Relaxed crystal structures

BaMoO4 (I41/a), relaxed in HSEsol:
{"group": "I4_1/a", "origin": 2, "cell": {"a": 5.564, "c": 12.578}, "sites": [["Ba", "4a", 0, 0.25, 0.125], ["Mo", "4b", 0, 0.25, 0.625], ["O", "16f", 0.1221, 0.0187, 0.7027]]}

BaCrO4 (Pnma), relaxed in r2SCAN+rVV10:
{"group": "Pnma", "cell": {"a": 9.067, "b": 5.475, "c": 7.281}, "sites": [["Ba", "4c", 0.1828, 0.25, 0.1572], ["Cr", "4c", 0.0598, 0.25, 0.6941], ["O", "4c", 0.1873, 0.25, 0.5357], ["O", "4c", 0.3927, 0.25, 0.8891], ["O", "8d", 0.0821, 0.0073, 0.8241]]}

BaCrO4 (I41/a), relaxed in r2SCAN+rVV10:
{"group": "I4_1/a", "origin": 2, "cell": {"a": 5.295, "c": 13.167}, "sites": [["Ba", "4a", 0, 0.25, 0.125], ["Cr", "4b", 0, 0.25, 0.625], ["O", "16f", 0.0729, 0.0051, 0.6954]]}
